Relaxed structures: NiAs on InAs(001)

The contact is strained to fit the semiconductor's face, in one or more orientations, and the learned potential PET-MAD chose the terminations. DFT then relaxed each cell, with the semiconductor's middle held.

A periodic cell with two interfaces (As54In27Ni26), relaxed in r2SCAN:
107
Lattice="4.319 4.319 0 -8.6379 4.319 0 -0.741 2.6401 41.4256" pbc="T T T"
In -2.159 2.159 0.763
In -6.478 6.478 0.763
In -2.159 6.478 0.763
As -6.478 4.319 2.291
As -2.159 4.319 2.291
As 2.16 4.319 2.291
In -4.319 4.319 3.817
In 0 4.319 3.817
In -4.319 8.638 3.817
As 0 2.159 5.344
As -4.319 6.478 5.344
As 0 6.478 5.344
In -2.159 2.172 6.87
In -6.481 6.478 6.869
In -2.157 6.48 6.877
As -6.506 4.327 8.397
As -2.121 4.318 8.406
As 2.164 4.325 8.389
In -4.316 4.335 9.869
In 0.044 4.288 9.958
In -4.347 8.647 9.952
As -0.01 6.512 11.415
As -4.372 6.455 11.458
As -0.019 2.14 11.555
In -2.189 6.569 12.943
In -2.242 2.546 13.049
In -6.485 6.211 13.144
As -2.589 4.682 14.84
As -6.239 4.028 14.975
As -0.262 2.343 15.214
As 0.717 5.787 15.207
As -5.413 7.578 15.202
Ni -4.207 3.558 16.17
Ni -3.408 6.916 16.216
Ni -0.775 4.348 16.277
Ni -6.871 6.021 16.291
Ni 2.662 5.195 16.376
As -1.387 6.36 17.417
As -2.264 2.869 17.525
As 1.197 3.697 17.529
As -4.824 5.483 17.488
As -3.975 8.919 17.585
Ni -4.299 3.428 18.73
Ni -0.791 4.363 18.768
Ni 2.663 5.158 18.835
Ni -6.772 6.022 18.794
Ni -3.357 6.911 18.754
As -0.179 2.316 20.003
As -2.788 4.907 19.973
As 0.665 5.777 20.032
As -5.364 7.492 20.072
As -1.909 8.349 20.077
Ni -4.208 3.478 21.273
Ni -0.797 4.317 21.265
Ni 2.664 5.192 21.31
Ni -6.837 6.046 21.302
Ni -3.392 6.856 21.288
As 1.2 3.719 22.549
As -1.392 6.347 22.516
As -3.974 8.903 22.514
As -2.241 2.862 22.561
As -4.844 5.461 22.602
Ni -0.81 4.361 23.722
Ni -4.256 3.458 23.8
Ni 2.688 5.152 23.793
Ni -6.861 6.014 23.839
Ni -3.364 6.973 23.828
As -2.814 4.916 25.04
As 0.691 5.793 25.026
As -5.38 7.479 25.041
As -0.162 2.294 25.066
As -1.94 8.348 25.165
Ni -0.796 4.305 26.117
Ni 2.669 5.196 26.31
Ni -6.735 6.03 26.411
Ni -3.502 6.819 26.391
Ni 0.069 7.774 26.368
As 1.151 3.745 27.417
As -1.412 6.288 27.428
As -3.976 8.903 27.423
As -2.231 2.858 27.472
As -4.763 5.239 27.853
Ni -0.807 4.36 28.475
In -2.601 9.142 29.737
In -2.796 4.868 29.928
In 0.794 4.857 30.256
As -7.176 6.906 31.447
As -2.886 7.045 31.446
As 1.374 7.042 31.557
In -0.714 2.579 33.004
In -5.038 6.97 32.992
In -0.787 6.967 33.074
As -0.742 4.765 34.545
As -5.06 4.825 34.564
As -5.062 9.097 34.563
In -2.9 4.8 36.081
In 1.419 4.8 36.081
In -2.9 9.119 36.081
As -7.219 6.959 37.608
As -2.9 6.959 37.608
As 1.419 6.959 37.608
In -0.741 2.64 39.135
In -5.06 6.959 39.135
In -0.741 6.959 39.135
As -5.06 4.8 40.662
As -0.741 4.8 40.662
As -5.06 9.119 40.662
